Relaxed surfaces of MoNb2O8 (Cm)

Miller indices refer to the conventional cell with roughly a = 3.8 Å, b = 20.5 Å, c = 4.0 Å, beta = 90.3°. A slab's termination, or an adsorbate's site, needn't be the most stable one. Unless it was free, the lattice is the bulk crystal's, which may come from another functional.

A (110) slab (3 Mo, 6 Nb and 24 O atoms), relaxed in r2SCAN with the first 11 atoms held:
33
Lattice="3.9499 0 0 -0.0067 10.3349 0 0 0 25.5055" pbc="T T F"
O 3.887 9.994 11.178
O 0.011 3.797 12.122
O 1.995 5.917 12.535
Nb 3.786 5.941 12.528
O 0.029 7.805 12.829
Mo 3.665 9.673 12.867
O 1.953 9.645 13.018
O 0.036 1.09 13.516
Nb 3.793 2.935 13.92
O 2.002 2.955 13.935
O 0.018 5.079 14.327
O 3.858 0.233 7.166
O 2.054 6.543 8.346
O 0.085 4.565 8.419
Nb 3.82 6.488 8.772
Mo 3.717 10.281 8.804
O 0.085 8.403 8.881
O 1.986 10.268 9.073
O 0.061 1.757 9.511
Nb 3.877 3.531 9.998
O 2.05 3.651 10.199
O 3.921 5.978 10.571
O 3.883 9.349 15.102
O 0.005 2.851 15.945
O 2.069 5.223 16.304
Nb 3.877 5.331 16.354
Mo 3.747 9.055 16.768
O 0.092 7.142 16.884
O 2.026 8.936 17.044
O 0.118 0.319 17.605
Nb 3.907 2.417 17.706
O 0.108 4.29 18.022
O 2.107 2.257 18.131

A (010) slab (2 Mo, 4 Nb and 16 O atoms), relaxed in r2SCAN:
22
Lattice="3.8559 0 0 0.0138 3.9499 0 0 0 33.4164" pbc="T T F"
O 0.086 0.135 7.51
O 2.026 2.101 7.587
Nb 1.939 3.89 7.912
O 1.943 3.939 9.79
O 1.785 1.901 11.626
Mo 1.635 3.613 11.63
O 3.773 3.838 11.643
O 1.939 3.928 13.473
O 1.999 1.945 15.384
Nb 1.993 3.736 15.362
O 0.066 3.911 15.873
O 1.994 3.911 17.543
O 0.071 1.945 18.033
Nb 0.065 3.736 18.055
O 3.867 3.928 19.943
O 3.713 1.901 21.79
Mo 3.563 3.613 21.786
O 1.845 3.838 21.773
O 0.015 3.939 23.626
Nb 3.867 3.89 25.505
O 0.098 2.101 25.829
O 2.014 0.135 25.906

A (13-1) slab (5 Mo, 10 Nb and 40 O atoms), relaxed in r2SCAN with the first 23 atoms held:
55
Lattice="5.5296 0 0 1.4819 10.9618 0 0 0 29.011" pbc="T T F"
O 2.716 0.674 11.924
O 2.636 9.439 12.434
Nb 1.265 5.371 12.534
O 5.414 9.415 12.492
Nb 2.614 2.358 12.795
O 1.367 7.184 13.086
O 2.74 4.424 13.504
O 5.518 4.877 13.69
Mo 6.454 8.892 13.777
O 1.338 1.904 13.967
O 4.089 2.358 14.15
O 6.896 10.598 14.475
O 2.583 8.377 15.044
O 5.334 8.401 14.985
Nb 3.963 4.333 15.085
Nb 5.313 1.319 15.346
O 4.065 6.146 15.638
O 5.438 3.386 16.055
O 2.687 3.839 16.241
Mo 3.623 7.854 16.328
O 4.036 0.866 16.519
O 1.258 1.32 16.702
O 4.065 9.559 17.026
O 6.806 10.355 7.486
O 3.321 1.154 7.888
Mo 4.611 0.38 8.657
O 4.603 4.873 9
O 5.616 2.022 9.196
O 5.305 10.338 9.952
O 2.547 10.567 10.004
Nb 3.953 6.307 10.146
Nb 5.325 3.501 10.219
O 3.975 8.144 10.257
O 2.34 5.816 10.764
Mo 3.681 9.966 11.105
O 3.952 3.039 11.235
O 5.214 5.66 11.309
O 1.265 3.453 11.545
O 5.318 7.364 17.53
O 2.54 7.405 17.571
Nb 1.267 3.307 17.681
Nb 2.527 0.258 17.824
O 1.424 5.084 18.349
O 2.622 2.307 18.565
O 2.447 10.675 18.816
O 5.442 2.883 18.902
Mo 6.131 6.716 18.923
O 3.646 0.091 19.294
O 4.893 6.075 19.85
O 1.165 8.136 19.94
Nb 4.199 1.916 20.072
Nb 1.78 10.002 20.427
O 5.226 0.724 21.17
O 3.348 2.838 21.214
O 3.181 9.67 21.331
